Relaxed structures: Fm-3m BaF2(111) on R-3m Bi2Se3(0001)

1 cell of BaF2(111) on 1 of Bi2Se3(0001), with [1-10] along [1-210]; the film is strained by −4.7% and −4.7% in the plane and +4.5% along its normal. The learned potential PET-MAD placed the film on the substrate, for up to three pairs of terminations. DFT then relaxed up to 6 Å on each side of the interface, with the rest of the substrate held and the rest of the film rigid, and the same atoms of each slab alone.

The interface (6 Ba, 6 Bi, 12 F and 9 Se atoms), relaxed in r2SCAN+rVV10:
33
Lattice="4.1476 0 0 -2.0738 3.5919 0 0 0 64" pbc="T T F"
Se 0.008 0.007 7.395
Bi 2.08 1.204 8.934
Se 0.005 2.398 10.87
Bi 0 0 12.789
Se 2.074 1.197 14.348
Se 0 2.395 17.095
Bi 0 0 18.654
Se 2.074 1.197 20.589
Bi 0 2.395 22.524
Se 0 0 24.083
Se 2.074 1.197 26.83
Bi 0 2.395 28.389
Se 4.145 0 30.321
Bi 2.07 1.196 32.258
Se -0.003 2.393 33.789
F 2.064 1.2 36.112
Ba 4.138 0.003 37.059
F -0.009 2.398 38.079
F 4.14 0.006 39.744
Ba -0.008 2.401 40.769
F 2.066 1.204 41.776
F -0.007 2.401 43.486
Ba 2.066 1.203 44.488
F 4.14 0.006 45.49
F 2.066 1.203 47.199
Ba 4.14 0.006 48.201
F -0.008 2.401 49.203
F 4.14 0.006 50.913
Ba -0.013 2.4 51.922
F 2.067 1.204 52.937
F -0.008 2.396 54.616
Ba 2.063 1.196 55.636
F 4.14 0.003 56.607

The strained slab of Fm-3m BaF2(111) alone (6 Ba and 12 F atoms), relaxed in r2SCAN+rVV10:
18
Lattice="4.1476 0 0 -2.0738 3.5919 0 0 0 33.6" pbc="T T F"
F 2.067 1.205 6.538
Ba 4.141 0.007 7.508
F -0.006 2.402 8.528
F -0.006 0.01 10.207
Ba -0.007 2.402 11.221
F 2.069 1.207 12.232
F -0.005 2.404 13.941
Ba 2.069 1.207 14.943
F -0.005 0.009 15.945
F 2.069 1.207 17.654
Ba -0.005 0.009 18.657
F -0.005 2.404 19.658
F -0.005 0.009 21.368
Ba -0.011 2.403 22.378
F 2.069 1.208 23.392
F -0.006 2.399 25.071
Ba 2.066 1.2 26.091
F 4.143 0.006 27.062
